Relaxed surfaces of Cu2SbAgSe4 (I-4)

Miller indices refer to the conventional cell with roughly a = 5.8 Å, c = 11.4 Å. A slab's termination, or an adsorbate's site, needn't be the most stable one. Unless it was free, the lattice is the bulk crystal's, which may come from another functional.

A (102) slab (6 Ag, 12 Cu, 6 Sb and 24 Se atoms), relaxed in r2SCAN+rVV10 with the first 16 atoms held:
48
Lattice="5.7444 0 0 0 16.2738 0 0 0 24.8253" pbc="T T F"
Se 1.448 0.139 11.268
Cu 2.872 2.041 11.389
Se 1.616 4.06 11.392
Cu 2.872 6.109 11.389
Ag 2.872 10.178 11.389
Se 1.257 12.214 11.375
Sb 2.872 14.246 11.389
Se 1.424 8.023 11.523
Se 4.32 6.249 13.303
Ag 0 0.013 13.424
Se 4.129 2.05 13.409
Sb 0 4.082 13.424
Cu 0 8.15 13.424
Se 4.488 10.17 13.426
Cu 0 12.218 13.424
Se 4.296 14.132 13.557
Se 1.637 4.031 7.006
Sb 3.132 1.923 7.142
Se 1.195 0.24 7.265
Se 1.491 12.098 7.299
Se 1.433 8.034 7.423
Ag 2.408 14.373 7.875
Cu 2.439 5.969 7.959
Cu 2.373 10.127 7.998
Ag 0.217 3.959 9.131
Se 4.334 10.392 9.209
Cu 0.18 12.252 9.206
Cu 0.004 0.075 9.33
Se 4.534 14.238 9.345
Se 4.229 5.96 9.428
Sb 5.64 8.133 9.423
Se 4.292 1.967 9.504
Se 1.526 12.461 15.298
Se 1.551 0.016 15.448
Se 1.347 7.998 15.408
Sb 2.782 10.193 15.389
Cu 2.869 1.988 15.455
Se 1.517 4.001 15.539
Cu 2.989 14.391 15.558
Ag 3.244 6.086 15.758
Cu 5.257 8.138 16.833
Cu 5.37 4.074 16.936
Ag 5.255 12.344 16.875
Se 4.25 2.096 17.392
Se 4.133 10.095 17.505
Se 4.185 14.541 17.593
Sb 0.175 0.15 17.692
Se 4.831 6.106 17.759

A (102) slab (12 Ag, 24 Cu, 12 Sb and 48 Se atoms), relaxed in r2SCAN+rVV10 with the first 46 atoms held:
96
Lattice="11.4888 0 0 0 16.2738 0 0 0 26.6053" pbc="T T F"
Ag 0 0.013 11.135
Ag 5.744 0.013 11.135
Se 4.129 2.05 11.121
Se 9.873 2.05 11.121
Sb 0 4.082 11.135
Sb 5.744 4.082 11.135
Cu 0 8.15 11.135
Cu 5.744 8.15 11.135
Se 4.488 10.17 11.138
Se 10.232 10.17 11.138
Cu 0 12.218 11.135
Cu 5.744 12.218 11.135
Se 4.296 14.132 11.268
Se 10.041 14.132 11.268
Se 1.448 12.358 13.048
Se 7.192 12.358 13.048
Se 1.616 0.005 13.172
Se 7.36 0.005 13.172
Cu 2.872 2.054 13.169
Cu 8.617 2.054 13.169
Ag 2.872 6.122 13.169
Ag 8.617 6.122 13.169
Se 1.257 8.159 13.155
Se 7.001 8.159 13.155
Sb 2.872 10.191 13.169
Sb 8.617 10.191 13.169
Cu 2.872 14.259 13.169
Cu 8.617 14.259 13.169
Se 1.424 3.968 13.303
Se 7.169 3.968 13.303
Se 4.32 2.193 15.083
Se 10.065 2.193 15.083
Sb 0 0.026 15.204
Sb 5.744 0.026 15.204
Cu 0 4.095 15.204
Cu 5.744 4.095 15.204
Se 4.488 6.114 15.206
Se 10.232 6.114 15.206
Cu 0 8.163 15.204
Cu 5.744 8.163 15.204
Ag 0 12.232 15.204
Ag 5.744 12.232 15.204
Se 4.129 14.268 15.189
Se 9.873 14.268 15.189
Se 4.296 10.077 15.337
Se 10.041 10.077 15.337
Se 10.571 2.742 7.554
Se 0.989 3.472 8.696
Se 0.783 8.04 8.864
Sb 8.813 14.258 8.932
Cu 8.896 1.99 9.003
Sb 3.047 13.994 8.963
Se 1.453 16.006 8.958
Se 7.422 0.129 9.072
Se 7.295 3.947 9.125
Se 1.275 12.135 9.142
Se 6.91 12.528 9.055
Se 7.157 8.07 9.251
Cu 2.314 1.762 9.676
Cu 8.084 6.058 9.714
Ag 2.392 9.786 9.691
Ag 8.095 10.372 9.655
Cu 2.46 6.962 9.869
Se 4.299 6.315 11.043
Se 10.021 6.253 10.984
Se 7.273 3.77 17.014
Se 1.591 8.307 17.029
Se 7.397 8.382 17
Se 1.532 4.164 17.064
Sb 8.597 6.055 17.244
Se 1.603 12.303 17.194
Cu 8.609 14.177 17.24
Se 1.529 0.029 17.284
Cu 2.954 10.313 17.346
Se 7.249 12.229 17.269
Cu 2.884 14.303 17.257
Se 7.284 16.214 17.298
Sb 3.116 6.241 17.442
Cu 8.747 10.377 17.354
Ag 3.299 2.176 17.509
Ag 9.182 1.953 17.626
Ag 5.265 8.963 18.14
Cu 5.823 2.897 18.537
Cu 11.22 4.079 18.578
Ag 11.081 8.291 18.647
Cu 11.145 0.037 18.715
Cu 5.451 0.332 18.712
Se 10.022 14.331 19.143
Se 4.282 14.541 19.154
Se 10.05 6.001 19.292
Se 10.023 10.498 19.341
Sb 0.236 12.411 19.444
Se 4.028 10.676 19.467
Sb 5.853 12.523 19.496
Se 10.783 2.09 19.595
Se 4.28 1.936 19.864

A (110) slab (3 Ag, 6 Cu, 3 Sb and 12 Se atoms), relaxed in r2SCAN+rVV10 with the first 8 atoms held:
24
Lattice="7.0506 0 0 -2.3703 6.6402 0 0 0 24.8085" pbc="T T F"
Se 3.447 2.374 11.262
Cu 3.525 0 11.38
Ag -1.185 3.32 11.38
Se -1.108 5.916 11.499
Se 2.394 5.912 13.276
Cu 0 0 13.411
Sb 2.34 3.32 13.411
Se -0.083 2.398 13.547
Se 3.306 2.936 6.978
Se -1.05 5.6 7.489
Ag 3.486 0.694 8.021
Cu 5.307 3.304 7.983
Se 0.109 2.565 9.199
Cu 2.512 3.235 9.159
Sb -2.341 6.623 9.367
Se 2.306 5.655 9.517
Se -1.231 5.734 15.277
Se 3.647 2.545 15.52
Cu -1.149 3.343 15.492
Ag 1.264 6.505 15.611
Cu 2.092 3.699 16.909
Se 0.06 2.564 17.38
Sb -2.057 6.604 17.596
Se 2.518 5.844 17.756

A (211) slab (5 Ag, 10 Cu, 5 Sb and 20 Se atoms), relaxed in r2SCAN+rVV10 with the first 14 atoms held:
40
Lattice="7.0506 0 0 0.0302 10.7567 0 0 0 26.4743" pbc="T T F"
Se 4.658 10.127 11.184
Cu 5.896 5.382 11.588
Se 3.633 6.097 11.752
Cu 4.71 1.54 12.215
Se 2.424 2.164 12.615
Ag 3.555 8.456 12.842
Se 1.137 9.287 13.309
Sb 2.37 4.615 13.469
Se 6.998 5.519 13.691
Cu 1.185 0.773 14.095
Se 5.973 1.489 14.259
Cu 0.03 7.689 14.722
Se 4.794 8.312 15.123
Ag 5.896 3.848 15.349
Se 4.559 0.967 7.508
Se 3.26 7.847 7.948
Cu 6.574 0.495 8.399
Sb 4.756 3.426 8.376
Se 2.281 4.001 8.61
Cu 3.844 9.909 8.899
Ag 5.276 6.931 8.981
Se 1.487 10.65 9.403
Cu 2.618 6.183 9.488
Se 0.347 6.736 10.247
Ag 1.143 2.358 10.26
Se 5.758 3.13 10.789
Sb 0.045 9.218 10.998
Se 3.518 4.781 15.696
Sb 4.674 0.027 15.952
Se 2.328 1.075 16.238
Cu 3.617 6.965 16.665
Se 1.259 7.596 16.805
Cu 2.688 3.2 17.328
Ag 0.815 10.07 17.321
Se 0.313 3.713 17.56
Cu 5.375 2.603 18.227
Se 5.627 0.28 18.28
Sb 0.274 6.038 18.661
Se 4.654 6.321 18.705
Se 3.885 4.042 19.204

A (112) slab (4 Ag, 8 Cu, 4 Sb and 16 Se atoms), relaxed in r2SCAN+rVV10 with the first 16 atoms held:
32
Lattice="7.0506 0 0 0 8.1238 0 0 0 25.3059" pbc="T T F"
Se 4.793 3.927 10.544
Se 1.264 6.211 10.52
Se 4.657 0.135 10.738
Se 1.108 1.913 10.741
Cu 2.37 0 11.466
Cu 5.896 2.031 11.466
Sb 2.37 4.062 11.466
Ag 5.896 6.093 11.466
Se 5.974 2.149 13.84
Se 2.453 7.988 13.864
Se 2.317 4.197 14.058
Se 5.818 5.974 14.061
Sb 0.03 0 14.786
Ag 3.555 2.031 14.786
Cu 0.03 4.062 14.786
Cu 3.555 6.093 14.786
Se 3.669 2.078 7.187
Se 0.043 7.966 7.323
Se 3.445 5.976 7.371
Se 6.965 4.165 7.48
Ag 1.211 2.06 8.08
Cu 4.736 4.059 8.112
Cu 1.147 6.013 8.124
Sb 4.693 8.089 8.147
Se 7.012 3.974 17.182
Se 3.754 6.172 17.201
Se 0.056 0.16 17.44
Cu 4.791 0.123 17.506
Cu 1.268 2.119 17.542
Se 3.548 2.081 17.465
Ag 1.278 6.065 17.589
Sb 4.793 4.15 18.473

A (123) slab (5 Ag, 10 Cu, 5 Sb and 20 Se atoms), relaxed in r2SCAN+rVV10 with the first 15 atoms held:
40
Lattice="7.0506 0 0 -2.3401 12.6299 0 0 0 24.9535" pbc="T T F"
Se -0.053 6.037 10.723
Cu 2.37 1.746 10.937
Se 3.477 3.839 11.347
Cu 3.555 12.416 11.471
Se 0.084 1.806 11.675
Sb 0.03 10.456 12.005
Se 3.633 0.091 12.139
Ag 3.555 8.497 12.539
Se 4.658 10.829 12.859
Cu 0.03 6.537 13.073
Se 1.137 8.631 13.482
Cu 3.555 4.578 13.607
Se 4.794 6.598 13.811
Sb 0.03 2.618 14.141
Se 1.293 4.883 14.274
Sb 4.655 0.871 7.384
Se 2.258 5.172 7.452
Se 5.799 3.122 7.692
Cu 1.039 3.251 7.835
Se 2.388 1.446 8.554
Ag -1.17 11.918 8.773
Se 3.389 11.854 9.145
Se 0.024 9.767 9.42
Cu 2.336 9.807 9.371
Sb 2.366 5.69 9.843
Cu -1.141 7.837 9.858
Se 3.637 7.986 9.922
Ag 5.881 3.642 10.23
Ag 3.206 0.397 14.695
Se 4.609 2.815 14.865
Cu 4.608 11.426 15.208
Cu 1.163 9.545 15.727
Se 0.949 0.936 15.763
Se 2.418 11.477 15.947
Sb 4.586 7.702 16.184
Cu 5.15 4.425 16.35
Se -1.119 9.85 16.445
Ag 0.637 5.948 16.469
Se 2.224 7.911 17.08
Se 5.541 6.031 17.875

A (103) slab (4 Ag, 8 Cu, 4 Sb and 16 Se atoms), relaxed in r2SCAN+rVV10 with the first 12 atoms held:
32
Lattice="5.7444 0 0 -2.8722 10.3662 0 0 0 26.8819" pbc="T T F"
Sb 2.872 4.02 11.192
Se 1.448 6.169 11.499
Cu 2.872 8.01 11.99
Se 1.616 9.989 12.389
Cu 0 1.633 12.789
Se 4.296 3.483 13.295
Ag 0 5.622 13.587
Se -1.616 7.622 13.972
Sb 0 9.611 14.385
Se 1.448 1.394 14.692
Cu 2.872 3.235 15.184
Se 1.616 5.215 15.582
Se 1.082 7.097 7.438
Sb 3.063 8.786 7.735
Se 4.444 0.497 8.041
Ag 2.73 5.393 8.085
Cu -0.286 2.105 9.319
Se -1.123 4.341 9.287
Cu 0.073 6.551 9.545
Se -1.515 8.31 10.059
Ag 0.214 10.277 10.146
Se 1.418 1.882 10.848
Cu 2.966 7.167 16.044
Se 1.544 9.113 16.423
Ag 0.376 0.765 17.064
Se 4.275 2.711 17.062
Sb -0.006 4.853 17.582
Cu -0.324 8.858 17.808
Se -1.511 6.888 18.051
Cu 2.426 2.527 18.488
Se 1.985 0.346 18.986
Se 1.464 4.39 19.496

A (213) slab (5 Ag, 10 Cu, 5 Sb and 20 Se atoms), relaxed in r2SCAN+rVV10 with the first 14 atoms held:
40
Lattice="7.0506 0 0 2.3401 12.6299 0 0 0 24.74" pbc="T T F"
Sb 4.71 6.965 10.599
Se 6.997 11.206 11
Ag 8.236 8.925 11.133
Se 1.108 0.29 11.471
Cu 4.71 10.884 11.667
Se 4.793 2.285 11.81
Cu 5.896 0.214 12.201
Se 1.264 4.496 12.388
Sb 2.37 2.174 12.735
Se 4.657 6.415 13.136
Ag 5.896 4.133 13.269
Se 8.158 8.128 13.607
Cu 2.37 6.093 13.803
Se 4.793 10.123 13.946
Se 6.003 10.265 7.088
Se 2.491 11.923 7.479
Se 3.768 1.567 8.061
Cu 4.008 10.417 8.323
Cu 6.73 8.651 8.489
Sb 7.223 11.998 8.525
Se 7.08 3.292 8.913
Ag 1.354 1.102 8.951
Se 3.579 5.165 9.194
Cu 4.865 3.131 9.543
Se 7.176 6.886 9.807
Cu 1.421 4.745 10.008
Se 3.584 9.301 10.286
Cu 5.913 8 14.423
Se 8.289 12.395 14.541
Sb 2.361 10.056 14.891
Ag 5.805 12.14 15.014
Cu 7.078 1.613 15.366
Se 2.343 1.743 15.367
Se 5.828 3.5 15.827
Cu 3.539 3.649 15.928
Se 2.326 5.567 16.151
Se 6.115 7.534 16.751
Ag 3.599 7.663 16.981
Sb 7.07 5.272 17.35
Se 2.344 9.839 17.319

A (121) slab (10 Ag, 20 Cu, 10 Sb and 40 Se atoms), relaxed in r2SCAN+rVV10 with the first 32 atoms held:
80
Lattice="10.7567 0 0 0.0396 14.101 0 0 0 26.9372" pbc="T T F"
Cu 10 5.868 11.209
Cu 10.019 12.918 11.209
Se 3.806 4.753 11.686
Se 3.826 11.804 11.686
Cu 3.087 7.042 11.835
Cu 3.107 14.092 11.835
Se 7.846 5.795 12.215
Se 7.865 12.846 12.215
Ag 6.912 1.166 12.462
Ag 6.932 8.216 12.462
Se 0.815 6.965 12.616
Se 0.835 14.016 12.616
Sb 10.757 2.34 13.089
Sb 10.777 9.391 13.089
Se 4.464 1.25 13.333
Se 4.484 8.301 13.333
Cu 3.845 3.514 13.716
Cu 3.864 10.565 13.716
Se 8.408 2.4 14.193
Se 8.428 9.451 14.193
Cu 7.689 4.689 14.343
Cu 7.709 11.739 14.343
Se 1.69 3.442 14.722
Se 1.71 10.493 14.722
Ag 0.777 5.863 14.97
Ag 0.797 12.914 14.97
Se 5.417 4.612 15.123
Se 5.437 11.663 15.123
Sb 4.621 7.038 15.597
Sb 4.641 14.088 15.597
Se 9.086 5.948 15.84
Se 9.105 12.998 15.84
Se 10.307 3.618 7.172
Se 2.157 11.853 7.454
Se 1.694 4.653 7.563
Sb 1.729 0.162 7.75
Sb 1.376 7.292 7.895
Ag 8.539 5.126 8.152
Se 5.862 12.745 8.32
Se 6.056 5.707 8.388
Ag 8.182 13.556 8.504
Cu 9.516 2.558 9.164
Se 9.899 7.154 9.163
Se 10.308 0.275 9.284
Cu 5.537 0.786 9.304
Cu 5.323 7.715 9.294
Se 3.239 1.11 9.722
Se 3.067 8.117 9.706
Ag 2.474 10.717 9.702
Ag 2.448 3.596 9.802
Se 7.211 2.223 10.004
Cu 9.218 9.215 10.018
Se 6.912 9.257 9.984
Sb 6.187 4.57 10.65
Sb 6.165 11.68 10.615
Se 0.038 10.7 10.841
Se 10.764 3.661 10.921
Cu 8.448 1.193 16.282
Cu 8.481 8.225 16.305
Se 2.262 0.171 16.695
Se 2.294 7.236 16.66
Cu 1.534 2.492 16.943
Cu 1.501 9.621 16.949
Se 6.199 1.386 17.101
Se 6.216 8.404 17.102
Cu 2.161 5.026 17.264
Se 10.03 2.237 17.717
Ag 5.456 11.12 17.687
Ag 5.253 3.977 17.751
Se 10.061 9.244 17.772
Sb 9.641 4.74 18.126
Sb 9.408 11.707 18.078
Cu 6.706 6.492 18.193
Cu 2.01 12.494 18.156
Cu 6.711 13.636 18.294
Se 3.074 10.532 18.361
Se 2.899 3.404 18.622
Se 7.307 4.607 19.254
Se 7.242 11.763 19.427
Se 0.163 13.1 19.426
